Relaxed crystal structures

BaGdAuSe3 (Cmcm), relaxed in r2SCAN:
{"group": "Cmcm", "cell": {"a": 4.26, "b": 14.234, "c": 10.791}, "sites": [["Ba", "4c", 0, 0.2484, 0.25], ["Gd", "4a", 0, 0, 0], ["Au", "4c", 0, 0.5355, 0.25], ["Se", "4c", 0, 0.9211, 0.25], ["Se", "8f", 0, 0.362, 0.5516]]}

BaCuCrS3 (Cmcm), relaxed in r2SCAN:
{"group": "Cmcm", "cell": {"a": 3.823, "b": 13.202, "c": 9.533}, "sites": [["Ba", "4c", 0, 0.2518, 0.25], ["Cr", "4a", 0, 0, 0], ["Cu", "4c", 0, 0.5327, 0.25], ["S", "4c", 0, 0.9387, 0.25], ["S", "8f", 0, 0.3799, 0.5446]]}

BaNiVS3 (Cmcm), relaxed in r2SCAN:
{"group": "Cmcm", "cell": {"a": 3.833, "b": 13.307, "c": 9.388}, "sites": [["Ba", "4c", 0, 0.2522, 0.25], ["V", "4a", 0, 0, 0], ["Ni", "4c", 0, 0.5257, 0.25], ["S", "4c", 0, 0.9398, 0.25], ["S", "8f", 0, 0.3795, 0.5537]]}

BaNiVS3 (Cmcm), no spin, relaxed in r2SCAN:
{"group": "Cmcm", "cell": {"a": 3.645, "b": 13.486, "c": 9.215}, "sites": [["Ba", "4c", 0, 0.2538, 0.25], ["V", "4a", 0, 0, 0], ["Ni", "4c", 0, 0.5312, 0.25], ["S", "4c", 0, 0.9398, 0.25], ["S", "8f", 0, 0.3801, 0.5499]]}

BaNiTiSeS2 (Cmcm), relaxed in r2SCAN:
{"group": "Cmcm", "cell": {"a": 3.745, "b": 13.798, "c": 9.616}, "sites": [["Ba", "4c", 0, 0.243, 0.25], ["Ti", "4a", 0, 0, 0], ["Ni", "4c", 0, 0.5339, 0.25], ["Se", "4c", 0, 0.9309, 0.25], ["S", "8f", 0, 0.3816, 0.5544]]}

BaNiTiSeS2 (Cmcm), no spin, relaxed in r2SCAN:
{"group": "Cmcm", "cell": {"a": 3.739, "b": 13.793, "c": 9.603}, "sites": [["Ba", "4c", 0, 0.243, 0.25], ["Ti", "4a", 0, 0, 0], ["Ni", "4c", 0, 0.5339, 0.25], ["Se", "4c", 0, 0.931, 0.25], ["S", "8f", 0, 0.3817, 0.5541]]}

BaPdTiS3 (Cmcm), relaxed in r2SCAN:
{"group": "Cmcm", "cell": {"a": 3.786, "b": 13.602, "c": 9.635}, "sites": [["Ba", "4c", 0, 0.2523, 0.25], ["Ti", "4a", 0, 0, 0], ["Pd", "4c", 0, 0.5378, 0.25], ["S", "4c", 0, 0.932, 0.25], ["S", "8f", 0, 0.3757, 0.5373]]}

BaNiCrS3 (Cmcm), relaxed in r2SCAN:
{"group": "Cmcm", "cell": {"a": 3.817, "b": 13.241, "c": 9.473}, "sites": [["Ba", "4c", 0, 0.2527, 0.25], ["Cr", "4a", 0, 0, 0], ["Ni", "4c", 0, 0.5269, 0.25], ["S", "4c", 0, 0.938, 0.25], ["S", "8f", 0, 0.3813, 0.5525]]}

BaCuTiS3 (Cmcm), relaxed in r2SCAN:
{"group": "Cmcm", "cell": {"a": 3.868, "b": 13.36, "c": 9.532}, "sites": [["Ba", "4c", 0, 0.2511, 0.25], ["Ti", "4a", 0, 0, 0], ["Cu", "4c", 0, 0.5307, 0.25], ["S", "4c", 0, 0.9367, 0.25], ["S", "8f", 0, 0.3766, 0.5497]]}
